Relaxed surfaces of SrCuF4 (I4/mcm)

Miller indices refer to the conventional cell with roughly a = 5.6 Å, c = 10.7 Å. A slab's termination, or an adsorbate's site, needn't be the most stable one. Unless it was free, the lattice is the bulk crystal's, which may come from another functional.

A (001) slab (4 Cu, 16 F and 4 Sr atoms), relaxed in r2SCAN:
24
Lattice="5.6601 0 0 0 5.6601 0 0 0 25.9917" pbc="T T F"
Cu 0 2.83 8.674
F 1.306 1.524 8.915
F 4.346 1.516 8.883
F 1.314 4.145 8.883
F 4.355 4.136 8.915
Sr 0 0 10.317
Sr 2.83 2.83 10.317
F 1.877 0.953 11.677
F 4.714 1.883 11.667
F 0.947 3.777 11.667
F 3.783 4.707 11.677
Cu 2.83 0 12.995
Cu 0 2.83 12.997
F 1.883 0.947 14.325
F 4.707 1.877 14.315
F 0.953 3.783 14.315
F 3.777 4.714 14.325
Sr 0 0 15.675
Sr 2.83 2.83 15.675
F 1.516 1.314 17.109
F 4.136 1.306 17.076
F 4.145 4.346 17.109
F 1.524 4.355 17.076
Cu 2.83 0 17.318

A (001) slab with Cu2F4 beyond the crystal's formula (6 Cu, 20 F and 4 Sr atoms, net moment 2 μB), relaxed in r2SCAN:
30
Lattice="5.6601 0 0 0 5.6601 0 0 0 28.6191" pbc="T T F"
F 2.02 3.818 8.191
F 4.851 4.672 8.191
Cu 0.36 3.49 9.136
Cu 3.19 5 9.136
F 3.859 0.806 10.14
F 1.029 2.024 10.14
F 4.683 3.7 10.498
F 1.853 4.79 10.498
Sr 5.623 0.085 11.66
Sr 2.793 2.746 11.66
F 1.8 0.98 13.047
F 4.63 1.851 13.047
F 0.897 3.771 12.95
F 3.727 4.719 12.95
Cu 2.83 0 14.31
Cu 0 2.83 14.31
F 1.03 3.81 15.573
F 3.86 4.681 15.573
F 1.933 0.941 15.669
F 4.763 1.889 15.669
Sr 2.867 2.915 16.959
Sr 0.037 5.576 16.959
F 3.807 0.87 18.121
F 0.977 1.96 18.121
F 4.631 3.636 18.479
F 1.801 4.854 18.479
Cu 2.471 0.66 19.484
Cu 5.301 2.17 19.484
F 0.81 0.988 20.428
F 3.64 1.842 20.428

A (001) slab with Cu2F8 beyond the crystal's formula (6 Cu, 24 F and 4 Sr atoms, net moment 2 μB), relaxed in r2SCAN:
34
Lattice="5.6601 0 0 0 5.6601 0 0 0 28.6191" pbc="T T F"
F 1.95 0.88 7.907
F 4.78 1.95 7.907
F 0.88 3.71 7.907
F 3.71 4.78 7.907
Cu 2.83 0 9.066
Cu 0 2.83 9.066
F 1.932 0.899 10.39
F 4.762 1.932 10.39
F 0.899 3.729 10.39
F 3.729 4.762 10.39
Sr 0 0 11.662
Sr 2.83 2.83 11.662
F 3.793 0.963 12.998
F 0.963 1.867 12.998
F 4.697 3.793 12.998
F 1.867 4.697 12.998
Cu 2.83 0 14.31
Cu 0 2.83 14.31
F 3.793 0.963 15.621
F 0.963 1.867 15.621
F 4.697 3.793 15.621
F 1.867 4.697 15.621
Sr 0 0 16.957
Sr 2.83 2.83 16.957
F 1.932 0.899 18.229
F 4.762 1.932 18.229
F 0.899 3.729 18.229
F 3.729 4.762 18.229
Cu 2.83 0 19.553
Cu 0 2.83 19.553
F 1.95 0.88 20.712
F 4.78 1.95 20.712
F 0.88 3.71 20.712
F 3.71 4.78 20.712
